Relaxed structures from a DFT study of N on Si's site at the single Shockley stacking fault (4,2) on (0001) in SiC (P63mc)

They can include metastable forms and reference structures, such as a clean host or a free molecule. Learned potentials proposed many of the starting structures, and made any amorphous part.

A guest at one site (C144NSi143, charge +1), relaxed in r2SCAN:
288
Lattice="9.2357 -5.3322 0 0 10.6644 0 -1.5393 -0.8887 30.214" pbc="T T T"
C 4.619 -2.667 1.888
C 7.697 -2.667 1.889
C 0.001 0 1.888
C 3.079 0 1.888
C 6.158 -0.001 1.888
C 1.54 2.666 1.888
C 4.618 2.665 1.889
C 7.696 2.666 1.888
C 0.001 5.332 1.888
C 3.079 5.332 1.888
C 6.157 5.331 1.888
C 1.54 7.998 1.889
Si 6.158 -3.556 2.517
Si 1.54 -0.889 2.517
Si 4.618 -0.889 2.516
Si 7.697 -0.889 2.517
Si 0.001 1.777 2.517
Si 3.079 1.777 2.517
Si 6.157 1.777 2.517
Si 1.54 4.443 2.516
Si 4.618 4.443 2.517
Si 7.697 4.443 2.517
Si 0 7.109 2.517
Si 3.079 7.109 2.517
C 6.158 -3.555 4.405
C 1.54 -0.889 4.405
C 4.618 -0.889 4.405
C 7.697 -0.889 4.405
C 0.001 1.777 4.405
C 3.079 1.777 4.405
C 6.157 1.777 4.405
C 1.54 4.443 4.405
C 4.618 4.443 4.405
C 7.697 4.443 4.405
C 0 7.109 4.405
C 3.079 7.109 4.405
Si 7.697 -4.444 5.033
Si 3.079 -1.778 5.033
Si 6.158 -1.778 5.033
Si 1.54 0.888 5.033
Si 4.618 0.888 5.033
Si 7.697 0.888 5.033
Si 0 3.554 5.033
Si 3.079 3.554 5.033
Si 6.157 3.554 5.033
Si 1.54 6.22 5.033
Si 4.618 6.22 5.033
Si 0 8.886 5.033
C 7.697 -4.444 6.923
C 3.079 -1.778 6.923
C 6.157 -1.778 6.923
C 1.54 0.888 6.924
C 4.618 0.888 6.923
C 7.697 0.888 6.923
C 0 3.554 6.923
C 3.079 3.554 6.923
C 6.157 3.554 6.923
C 1.54 6.22 6.923
C 4.618 6.22 6.923
C 0 8.886 6.923
Si 4.618 -2.667 7.554
Si 7.697 -2.667 7.554
Si 0 -0.001 7.553
Si 3.079 -0.001 7.554
Si 6.158 -0.001 7.554
Si 1.54 2.666 7.554
Si 4.618 2.665 7.554
Si 7.697 2.665 7.554
Si 0 5.332 7.554
Si 3.079 5.332 7.554
Si 6.157 5.331 7.554
Si 1.54 7.997 7.554
C 4.619 -2.667 9.452
C 7.697 -2.666 9.452
C 0 -0.001 9.451
C 3.079 -0.001 9.452
C 6.157 -0.001 9.453
C 1.54 2.666 9.452
C 4.618 2.665 9.452
C 7.696 2.665 9.452
C 0 5.332 9.452
C 3.079 5.331 9.453
C 6.157 5.331 9.452
C 1.54 7.997 9.452
Si 7.696 -4.444 10.072
Si 3.08 -1.779 10.073
Si 6.157 -1.778 10.074
Si 1.54 0.888 10.072
Si 4.618 0.888 10.074
Si 7.697 0.888 10.074
Si 0 3.555 10.073
Si 3.079 3.554 10.074
Si 6.157 3.554 10.073
Si 1.54 6.22 10.074
Si 4.618 6.22 10.074
Si 0 8.886 10.072
C 7.696 -4.444 11.966
C 3.08 -1.779 11.968
C 6.157 -1.778 11.97
C 1.54 0.888 11.966
C 4.619 0.888 11.97
C 7.697 0.887 11.97
C 0 3.555 11.968
C 3.08 3.554 11.97
C 6.157 3.554 11.968
C 1.54 6.219 11.97
C 4.618 6.221 11.97
C 0 8.886 11.966
Si 6.158 -3.556 12.591
Si 1.541 -0.89 12.586
Si 4.617 -0.888 12.593
Si 7.696 -0.891 12.593
Si 0 1.778 12.586
Si 3.079 1.777 12.591
Si 6.159 1.777 12.593
Si 1.54 4.441 12.593
Si 4.619 4.444 12.593
Si 7.696 4.442 12.586
Si 0 7.109 12.591
Si 3.078 7.109 12.593
C 6.158 -3.556 14.489
C 1.54 -0.89 14.481
C 4.615 -0.887 14.492
C 7.696 -0.893 14.492
C 0 1.777 14.481
C 3.079 1.777 14.489
C 6.161 1.778 14.492
C 1.54 4.439 14.492
C 4.621 4.445 14.492
C 7.696 4.443 14.481
C 0 7.109 14.489
C 3.076 7.11 14.492
Si 4.617 -2.666 15.108
Si 7.698 -2.673 15.11
Si 0 -0.001 15.083
Si 3.073 0.001 15.11
Si 6.157 -0.001 15.111
Si 1.539 2.659 15.11
Si 4.619 2.666 15.108
Si 7.701 2.669 15.11
Si 0 5.33 15.108
Si 3.079 5.331 15.111
Si 6.163 5.333 15.11
Si 1.535 8.001 15.11
C 4.62 -2.668 17.001
C 7.703 -2.68 17.016
C 0 -0.001 16.971
C 3.064 0.001 17.016
C 6.158 -0.001 17.008
C 1.534 2.652 17.016
C 4.617 2.665 17.001
C 7.706 2.677 17.016
C 0 5.333 17.001
C 3.079 5.332 17.008
C 6.172 5.333 17.016
C 1.531 8.009 17.016
Si 7.733 -4.465 17.634
Si 3.083 -1.78 17.629
Si 6.163 -1.785 17.626
Si 1.503 0.867 17.634
Si 4.61 0.887 17.626
Si 7.7 0.896 17.626
Si 3.074 3.547 17.626
Si 0 3.559 17.629
Si 6.154 3.552 17.629
Si 1.536 6.228 17.626
Si 4.627 6.219 17.626
Si 0 8.928 17.634
C 3.095 -1.787 19.524
C 6.185 -1.807 19.52
C 4.579 0.879 19.52
C 7.708 0.927 19.52
C 3.051 3.525 19.52
C 6.142 3.545 19.524
C 0.001 3.573 19.524
C 4.657 6.211 19.52
C 1.529 6.259 19.52
C 7.867 -4.542 19.584
C 1.369 0.79 19.584
C 0.001 9.083 19.584
N 0.001 -0.001 20.146
Si 6.158 -0.001 20.146
Si 3.079 5.332 20.146
Si 4.635 -2.676 20.15
Si 7.741 -2.68 20.162
Si 3.045 -0.032 20.162
Si 1.495 2.652 20.162
Si 4.602 2.656 20.15
Si 7.686 2.711 20.162
Si 6.192 5.3 20.162
Si 0.001 5.35 20.15
Si 1.55 8.043 20.162
C 0.001 0 21.827
C 4.622 -2.669 22.028
C 7.697 -2.662 22.029
C 3.083 -0.002 22.029
C 6.158 0 22.026
C 1.54 2.67 22.029
C 4.614 2.663 22.028
C 7.693 2.663 22.029
C 0.001 5.336 22.028
C 3.079 5.332 22.026
C 6.154 5.33 22.029
C 1.543 7.995 22.029
Si 1.545 -0.892 22.615
Si 0.001 1.782 22.615
Si 7.692 4.44 22.615
Si 6.158 -3.555 22.664
Si 4.623 -0.893 22.665
Si 7.698 -0.883 22.665
Si 3.079 1.777 22.664
Si 6.152 1.775 22.665
Si 1.539 4.449 22.665
Si 4.614 4.439 22.665
Si 0.001 7.109 22.664
Si 3.085 7.107 22.665
C 6.156 -3.554 24.546
C 1.523 -0.88 24.513
C 4.617 -0.889 24.549
C 7.697 -0.89 24.549
C 0.001 1.758 24.513
C 3.081 1.778 24.546
C 6.159 1.778 24.549
C 1.54 4.442 24.549
C 4.62 4.443 24.549
C 7.713 4.453 24.513
C 0.001 7.107 24.546
C 3.078 7.11 24.549
Si 4.617 -2.666 25.181
Si 7.698 -2.671 25.168
Si 0.001 0 25.171
Si 3.075 0.001 25.168
Si 6.158 0 25.182
Si 1.539 2.661 25.168
Si 4.619 2.666 25.181
Si 7.701 2.669 25.168
Si 0.001 5.331 25.181
Si 3.079 5.332 25.182
Si 6.162 5.333 25.168
Si 1.536 8.001 25.168
C 4.62 -2.667 27.061
C 7.701 -2.669 27.052
C 0.001 0 27.052
C 3.075 -0.003 27.052
C 6.158 0 27.061
C 1.536 2.663 27.052
C 4.617 2.665 27.061
C 7.697 2.67 27.052
C 0.001 5.333 27.061
C 3.079 5.332 27.061
C 6.162 5.329 27.052
C 1.54 8.003 27.052
Si 7.698 -4.445 27.689
Si 3.079 -1.778 27.69
Si 6.16 -1.779 27.69
Si 1.539 0.888 27.689
Si 4.616 0.887 27.69
Si 7.697 0.891 27.69
Si 0.001 3.554 27.69
Si 3.077 3.553 27.69
Si 6.158 3.554 27.69
Si 1.54 6.223 27.69
Si 4.62 6.219 27.69
Si 0.001 8.888 27.689
C 7.697 -4.444 29.573
C 3.079 -1.778 29.574
C 6.159 -1.779 29.574
C 1.539 0.888 29.573
C 4.617 0.887 29.574
C 7.697 0.89 29.574
C 0.001 3.554 29.574
C 3.077 3.554 29.574
C 6.158 3.554 29.574
C 1.54 6.222 29.574
C 4.62 6.219 29.574
C 0.001 8.887 29.573
Si 3.08 -3.555 30.21
Si 6.159 -3.556 30.211
Si -1.539 -0.889 30.21
Si 1.54 -0.889 30.21
Si 4.619 -0.89 30.21
Si 0.001 1.777 30.21
Si 3.078 1.776 30.211
Si 6.157 1.777 30.21
Si -1.538 4.444 30.21
Si 1.539 4.444 30.21
Si 4.618 4.442 30.21
Si 0.001 7.11 30.211

A guest at one site (C144NSi143, charge +1), relaxed in r2SCAN:
288
Lattice="9.2357 -5.3322 0 0 10.6644 0 -1.5393 -0.8887 30.214" pbc="T T T"
Si 4.615 -2.658 0.003
Si 7.705 -2.667 0.003
Si 3.079 0.042 0.011
Si 6.161 -0.002 0.007
Si 1.576 2.645 0.011
Si 4.582 2.645 0.011
Si 7.688 2.665 0.003
Si 0.005 5.325 0.003
Si 3.079 5.336 0.007
Si 6.152 5.325 0.003
Si 9.232 5.33 0.007
Si 1.543 8.006 0.003
C 7.735 -2.676 1.898
C 4.606 -2.628 1.898
C -0.016 -0.009 1.902
C 6.173 -0.009 1.902
C 7.657 2.656 1.898
C 0.028 5.303 1.898
C 6.129 5.303 1.898
C 3.078 5.35 1.902
C 1.551 8.037 1.898
C 3.078 0.196 1.961
C 1.709 2.568 1.961
C 4.447 2.567 1.961
Si 6.157 -3.555 2.523
Si 7.713 -0.898 2.528
Si 1.529 -0.844 2.54
Si 4.628 -0.844 2.54
Si 0.034 1.746 2.54
Si 6.123 1.746 2.54
N 3.078 1.777 2.523
Si 1.583 4.429 2.54
Si 4.573 4.429 2.54
Si 7.68 4.434 2.528
Si 0 7.109 2.523
Si 3.078 7.128 2.528
C 3.078 1.777 4.204
C 6.157 -3.555 4.403
C 1.536 -0.892 4.408
C 4.62 -0.892 4.408
C 7.7 -0.891 4.408
C -0.004 1.776 4.408
C 6.16 1.776 4.408
C 1.538 4.447 4.408
C 4.618 4.447 4.408
C 7.692 4.441 4.408
C -0.001 7.109 4.403
C 3.078 7.114 4.408
Si 7.691 -4.447 5.038
Si 3.078 -1.778 5.04
Si 6.161 -1.78 5.038
Si 1.533 0.885 4.988
Si 4.622 0.885 4.988
Si 7.701 0.886 5.038
Si -0.001 3.555 5.04
Si 3.078 3.561 4.988
Si 6.157 3.555 5.04
Si 1.539 6.226 5.038
Si 4.617 6.226 5.038
Si -0.006 8.884 5.038
C 7.696 -4.442 6.915
C 3.078 -1.778 6.916
C 6.155 -1.778 6.915
C 1.557 0.899 6.879
C 4.599 0.899 6.879
C 7.695 0.89 6.915
C 3.078 3.533 6.879
C -0.001 3.555 6.916
C 6.156 3.555 6.916
C 1.537 6.219 6.915
C 4.618 6.219 6.915
C 0.001 8.886 6.915
Si 0.005 0.003 7.537
Si 3.078 0.001 7.542
Si 6.15 0.003 7.537
Si 1.539 2.665 7.542
Si 4.616 2.665 7.542
Si 3.078 5.325 7.537
Si 4.616 -2.667 7.554
Si 7.695 -2.665 7.554
Si 7.696 2.667 7.554
Si -0.002 5.332 7.554
Si 6.158 5.332 7.554
Si 1.539 7.997 7.554
C 4.616 -2.668 9.44
C 7.695 -2.665 9.44
C 0.005 0.003 9.429
C 3.078 0.001 9.432
C 6.15 0.003 9.429
C 1.54 2.665 9.432
C 4.616 2.665 9.432
C 7.696 2.667 9.44
C -0.002 5.332 9.44
C 3.078 5.325 9.429
C 6.158 5.332 9.44
C 1.539 7.997 9.44
Si 7.698 -4.443 10.068
Si 3.078 -1.777 10.069
Si 6.154 -1.776 10.068
Si 1.541 0.89 10.067
Si 4.615 0.89 10.067
Si 7.693 0.889 10.068
Si 0 3.554 10.069
Si 3.078 3.552 10.067
Si 6.156 3.554 10.069
Si 1.539 6.218 10.068
Si 4.617 6.218 10.068
Si 0.001 8.888 10.068
C 7.697 -4.444 11.952
C 3.078 -1.776 11.953
C 6.156 -1.776 11.952
C 1.539 0.889 11.952
C 4.617 0.889 11.952
C 7.694 0.888 11.952
C 0 3.554 11.953
C 3.078 3.554 11.952
C 6.156 3.554 11.953
C 1.54 6.22 11.952
C 4.616 6.22 11.952
C 0 8.888 11.952
Si 6.157 -3.555 12.583
Si 1.539 -0.888 12.585
Si 4.617 -0.888 12.585
Si 7.696 -0.889 12.584
Si 0 1.777 12.585
Si 3.078 1.777 12.585
Si 6.156 1.777 12.585
Si 1.539 4.443 12.585
Si 4.617 4.443 12.585
Si 7.696 4.443 12.584
Si -0.001 7.109 12.583
Si 3.078 7.11 12.584
C 6.157 -3.555 14.47
C 1.539 -0.889 14.472
C 4.618 -0.889 14.472
C 7.696 -0.889 14.471
C 0 1.777 14.472
C 3.078 1.777 14.472
C 6.157 1.777 14.472
C 1.539 4.443 14.472
C 4.617 4.443 14.472
C 7.696 4.443 14.471
C 0 7.109 14.47
C 3.078 7.11 14.471
Si 4.618 -2.666 15.1
Si 7.696 -2.666 15.101
Si 0 0 15.101
Si 3.078 0 15.101
Si 6.157 0 15.101
Si 1.539 2.666 15.101
Si 4.618 2.666 15.101
Si 7.696 2.666 15.1
Si 0 5.332 15.1
Si 3.078 5.332 15.101
Si 6.157 5.332 15.1
Si 1.539 7.998 15.101
C 4.618 -2.666 16.989
C 7.696 -2.666 16.989
C 0 0 16.989
C 3.079 0 16.989
C 6.157 0 16.989
C 1.539 2.666 16.989
C 4.618 2.666 16.989
C 7.697 2.666 16.989
C 0 5.332 16.989
C 3.079 5.332 16.989
C 6.157 5.332 16.989
C 1.539 7.998 16.989
Si 7.696 -4.444 17.622
Si 3.079 -1.778 17.622
Si 6.157 -1.778 17.622
Si 1.539 0.888 17.622
Si 4.618 0.889 17.622
Si 7.697 0.888 17.622
Si 0 3.555 17.622
Si 3.079 3.555 17.622
Si 6.157 3.555 17.622
Si 1.539 6.221 17.622
Si 4.618 6.221 17.622
Si 0 8.887 17.622
C 7.697 -4.444 19.518
C 3.079 -1.778 19.518
C 6.157 -1.778 19.518
C 1.54 0.888 19.518
C 4.618 0.889 19.518
C 7.697 0.889 19.518
C 0 3.555 19.518
C 3.079 3.555 19.518
C 6.158 3.555 19.518
C 1.54 6.22 19.518
C 4.618 6.221 19.518
C 0.001 8.887 19.518
Si 4.618 -2.666 20.142
Si 7.697 -2.666 20.142
Si 0 0 20.141
Si 3.079 0 20.141
Si 6.158 0 20.142
Si 1.54 2.666 20.141
Si 4.619 2.666 20.142
Si 7.697 2.666 20.142
Si 0 5.332 20.142
Si 3.079 5.332 20.142
Si 6.158 5.332 20.142
Si 1.54 7.998 20.142
C 4.618 -2.667 22.034
C 7.696 -2.666 22.034
C 0 0 22.033
C 3.079 0 22.033
C 6.158 0 22.034
C 1.54 2.666 22.033
C 4.619 2.666 22.034
C 7.697 2.666 22.034
C 0 5.332 22.034
C 3.08 5.332 22.034
C 6.158 5.332 22.034
C 1.54 7.997 22.034
Si 6.157 -3.555 22.663
Si 1.54 -0.889 22.661
Si 4.619 -0.889 22.662
Si 7.697 -0.889 22.663
Si 0 1.777 22.661
Si 3.08 1.777 22.661
Si 6.158 1.777 22.663
Si 1.54 4.444 22.662
Si 4.619 4.444 22.663
Si 7.696 4.443 22.662
Si 0.001 7.109 22.663
Si 3.079 7.109 22.663
C 6.157 -3.554 24.564
C 1.54 -0.889 24.56
C 4.619 -0.889 24.562
C 7.696 -0.889 24.564
C 0 1.777 24.56
C 3.08 1.777 24.56
C 6.158 1.778 24.564
C 1.54 4.444 24.562
C 4.619 4.444 24.564
C 7.696 4.443 24.562
C 0.001 7.109 24.564
C 3.079 7.109 24.564
Si 4.617 -2.666 25.185
Si 7.697 -2.666 25.183
Si 0 -0.001 25.177
Si 3.08 -0.001 25.177
Si 6.157 0.001 25.185
Si 1.54 2.667 25.177
Si 4.618 2.666 25.183
Si 7.698 2.666 25.185
Si 0 5.331 25.185
Si 3.08 5.331 25.185
Si 6.159 5.333 25.185
Si 1.54 7.998 25.183
C 4.615 -2.665 27.083
C 7.697 -2.666 27.08
C 0 0 27.072
C 3.079 0 27.072
C 6.155 0.002 27.083
C 1.54 2.666 27.072
C 4.618 2.666 27.08
C 7.7 2.667 27.083
C 0 5.329 27.083
C 3.08 5.329 27.083
C 6.16 5.334 27.083
C 1.54 7.998 27.08
Si 7.702 -4.442 27.702
Si 3.075 -1.774 27.702
Si 6.157 -1.777 27.699
Si 1.54 0.889 27.674
Si 4.613 0.89 27.702
Si 7.697 0.888 27.703
Si 0.002 3.549 27.702
Si 3.078 3.549 27.702
Si 6.159 3.555 27.699
Si 1.54 6.22 27.699
Si 4.618 6.221 27.703
Si 0.005 8.891 27.702
C 7.711 -4.442 29.608
C 3.07 -1.766 29.608
C 6.159 -1.778 29.592
C 1.54 0.888 29.562
C 4.603 0.89 29.608
C 7.697 0.888 29.6
C 0.006 3.541 29.608
C 3.073 3.541 29.608
C 6.156 3.554 29.593
C 1.539 6.222 29.592
C 4.618 6.221 29.6
C 0.009 8.899 29.608

A guest at one site (C144NSi143, charge +1), relaxed in r2SCAN:
288
Lattice="9.2357 -5.3322 0 0 10.6644 0 -1.5393 -0.8887 30.214" pbc="T T T"
Si 4.601 -2.656 0.009
Si 7.683 -2.713 0.022
Si 3.045 0.036 0.022
Si 6.158 0 0.01
Si 1.554 2.619 0.022
Si 4.635 2.676 0.009
Si 7.745 2.678 0.022
Si 0 5.313 0.009
Si 3.079 5.332 0.01
Si 6.192 5.368 0.022
Si 1.492 8.01 0.022
C 0 0 1.702
C 4.615 -2.664 1.895
C 7.687 -2.666 1.895
C 3.084 0.008 1.895
C 6.158 0 1.893
C 1.549 2.666 1.895
C 4.622 2.668 1.895
C 7.702 2.658 1.895
C 0 5.328 1.895
C 3.079 5.332 1.893
C 6.153 5.341 1.895
C 1.535 7.99 1.895
Si 6.151 -3.551 2.533
Si 1.546 -0.892 2.468
Si 4.621 -0.888 2.524
Si 7.695 -0.887 2.524
Si 0 1.785 2.468
Si 3.086 1.781 2.533
Si 6.157 1.775 2.524
Si 1.542 4.446 2.524
Si 4.616 4.445 2.524
Si 7.69 4.44 2.468
Si 0.001 7.102 2.533
Si 3.08 7.107 2.524
C 6.155 -3.553 4.407
C 1.523 -0.879 4.363
C 4.617 -0.886 4.402
C 7.695 -0.891 4.402
C 0 1.758 4.363
C 3.082 1.779 4.407
C 6.161 1.777 4.402
C 1.541 4.441 4.402
C 4.62 4.446 4.402
C 7.714 4.454 4.363
C 0 7.106 4.407
C 3.076 7.11 4.402
Si 7.698 -4.444 5.021
Si 3.073 -1.774 5.019
Si 6.155 -1.776 5.038
Si 1.539 0.888 5.021
Si 4.621 0.89 5.038
Si 7.697 0.886 5.038
Si 0 3.548 5.019
Si 3.082 3.556 5.038
Si 6.164 3.559 5.019
Si 1.539 6.218 5.038
Si 4.616 6.223 5.038
Si 0 8.888 5.021
C 7.699 -4.444 6.905
C 3.072 -1.773 6.904
C 6.156 -1.776 6.917
C 1.538 0.888 6.905
C 4.62 0.89 6.917
C 7.697 0.887 6.917
C 0 3.547 6.904
C 3.081 3.556 6.917
C 6.164 3.559 6.904
C 1.54 6.219 6.917
C 4.617 6.222 6.917
C 0 8.889 6.905
Si 4.614 -2.664 7.549
Si 7.696 -2.668 7.548
Si 0 0 7.547
Si 3.077 0.002 7.548
Si 1.54 2.664 7.548
Si 4.622 2.669 7.549
Si 7.699 2.667 7.548
Si 0 5.328 7.549
Si 6.159 5.334 7.548
Si 1.537 7.999 7.548
Si 6.158 0 7.555
Si 3.079 5.332 7.555
C 4.616 -2.664 9.439
C 7.697 -2.667 9.439
C 0 0 9.438
C 3.078 0.001 9.439
C 6.158 0 9.443
C 1.54 2.665 9.439
C 4.621 2.668 9.439
C 7.698 2.667 9.439
C 0 5.33 9.439
C 3.079 5.333 9.443
C 6.158 5.333 9.439
C 1.539 7.999 9.439
Si 7.697 -4.443 10.07
Si 3.078 -1.776 10.07
Si 6.157 -1.777 10.07
Si 1.539 0.889 10.07
Si 4.618 0.89 10.07
Si 7.697 0.889 10.07
Si 0 3.554 10.07
Si 3.08 3.555 10.07
Si 6.159 3.556 10.07
Si 1.539 6.221 10.07
Si 4.618 6.222 10.07
Si 0 8.888 10.07
C 7.697 -4.443 11.956
C 3.078 -1.777 11.956
C 6.157 -1.777 11.956
C 1.539 0.889 11.956
C 4.618 0.89 11.956
C 7.697 0.889 11.956
C 0 3.555 11.956
C 3.079 3.555 11.956
C 6.158 3.556 11.956
C 1.539 6.222 11.956
C 4.619 6.222 11.956
C 0 8.888 11.956
Si 6.158 -3.554 12.586
Si 1.539 -0.888 12.586
Si 4.618 -0.888 12.586
Si 7.697 -0.888 12.586
Si 0 1.778 12.586
Si 3.079 1.778 12.586
Si 6.158 1.778 12.586
Si 1.54 4.444 12.586
Si 4.618 4.444 12.586
Si 7.697 4.444 12.586
Si 0 7.11 12.586
Si 3.079 7.11 12.586
C 6.158 -3.554 14.475
C 1.54 -0.888 14.475
C 4.618 -0.888 14.475
C 7.697 -0.888 14.475
C 0 1.778 14.475
C 3.079 1.778 14.475
C 6.157 1.778 14.475
C 1.54 4.444 14.475
C 4.618 4.444 14.475
C 7.697 4.444 14.475
C 0 7.11 14.475
C 3.079 7.11 14.475
Si 4.618 -2.665 15.102
Si 7.697 -2.665 15.102
Si 0 0.001 15.102
Si 3.079 0.001 15.102
Si 6.157 0.001 15.102
Si 1.54 2.667 15.102
Si 4.618 2.667 15.102
Si 7.697 2.667 15.102
Si 0 5.333 15.102
Si 3.079 5.333 15.102
Si 6.157 5.333 15.102
Si 1.54 7.999 15.102
C 4.618 -2.665 16.993
C 7.697 -2.665 16.993
C 0 0.001 16.993
C 3.079 0.001 16.993
C 6.157 0.001 16.993
C 1.54 2.667 16.993
C 4.618 2.667 16.993
C 7.697 2.667 16.993
C 0 5.333 16.993
C 3.079 5.333 16.993
C 6.157 5.333 16.993
C 1.54 7.999 16.993
Si 7.697 -4.443 17.623
Si 3.079 -1.776 17.623
Si 6.157 -1.777 17.623
Si 1.54 0.89 17.623
Si 4.618 0.889 17.623
Si 7.697 0.889 17.623
Si 0 3.555 17.623
Si 3.079 3.556 17.623
Si 6.157 3.556 17.623
Si 1.539 6.222 17.623
Si 4.618 6.222 17.623
Si 0 8.888 17.623
C 7.697 -4.443 19.521
C 3.079 -1.776 19.522
C 6.157 -1.777 19.522
C 1.54 0.89 19.521
C 4.619 0.889 19.522
C 7.697 0.889 19.521
C 0.001 3.555 19.522
C 3.079 3.556 19.522
C 6.158 3.556 19.521
C 1.539 6.222 19.522
C 4.618 6.222 19.521
C 0 8.888 19.521
Si 4.617 -2.666 20.143
Si 7.697 -2.666 20.142
Si 0.001 0.001 20.141
Si 3.079 0.002 20.143
Si 6.158 0 20.143
Si 1.54 2.667 20.143
Si 4.618 2.667 20.142
Si 7.697 2.667 20.141
Si 0 5.332 20.143
Si 3.079 5.334 20.143
Si 6.157 5.333 20.141
Si 1.539 7.999 20.142
C 4.617 -2.666 22.038
C 7.697 -2.667 22.036
C 0.001 0.001 22.036
C 3.079 0.002 22.038
C 6.159 0 22.038
C 1.541 2.666 22.038
C 4.619 2.667 22.036
C 7.697 2.666 22.036
C -0.001 5.332 22.038
C 3.078 5.334 22.038
C 6.157 5.333 22.036
C 1.539 8 22.036
Si 6.157 -3.554 22.662
Si 1.54 -0.888 22.662
Si 4.618 -0.888 22.663
Si 7.697 -0.892 22.666
Si 0.001 1.779 22.662
Si 3.082 1.78 22.666
Si 6.157 1.777 22.662
Si 1.54 4.444 22.663
Si 4.618 4.444 22.662
Si 7.697 4.444 22.659
Si 0.001 7.11 22.662
Si 3.076 7.112 22.666
C 6.155 -3.554 24.564
C 1.541 -0.886 24.564
C 4.618 -0.888 24.562
C 7.697 -0.897 24.572
C 0.003 1.778 24.564
C 3.087 1.783 24.572
C 6.159 1.776 24.564
C 1.54 4.444 24.562
C 4.617 4.446 24.564
C 7.697 4.444 24.56
C -0.001 7.108 24.564
C 3.071 7.115 24.572
Si 4.614 -2.663 25.182
Si 7.697 -2.679 25.191
Si 0.002 0.001 25.173
Si 3.083 0.003 25.182
Si 6.158 -0.004 25.182
Si 1.544 2.669 25.182
Si 4.63 2.673 25.191
Si 7.697 2.665 25.173
Si 0 5.328 25.182
Si 3.075 5.335 25.182
Si 6.156 5.334 25.173
Si 1.529 8.005 25.191
C 4.61 -2.663 27.077
C 7.697 -2.693 27.106
C 0.004 0.003 27.069
C 3.085 0.007 27.077
C 6.16 -0.008 27.077
C 1.548 2.669 27.077
C 4.642 2.68 27.106
C 7.697 2.662 27.069
C -0.002 5.324 27.077
C 3.073 5.339 27.077
C 6.154 5.335 27.069
C 1.516 8.012 27.106
Si 7.697 -4.489 27.704
Si 3.07 -1.769 27.7
Si 6.155 -1.789 27.7
Si 1.547 0.894 27.693
Si 4.63 0.893 27.7
Si 7.697 0.88 27.693
Si 0.003 3.543 27.7
Si 3.088 3.563 27.7
Si 6.198 3.578 27.704
Si 1.528 6.225 27.7
Si 4.611 6.226 27.693
Si -0.04 8.911 27.704
C 7.697 -4.634 29.647
C 3.042 -1.766 29.589
C 6.166 -1.815 29.589
C 1.555 0.898 29.583
C 4.647 0.915 29.589
C 7.697 0.871 29.583
C -0.008 3.517 29.589
C 3.116 3.567 29.589
C 6.323 3.651 29.647
C 1.511 6.248 29.589
C 4.603 6.23 29.583
C -0.164 8.983 29.647
N -1.539 -0.889 30.201
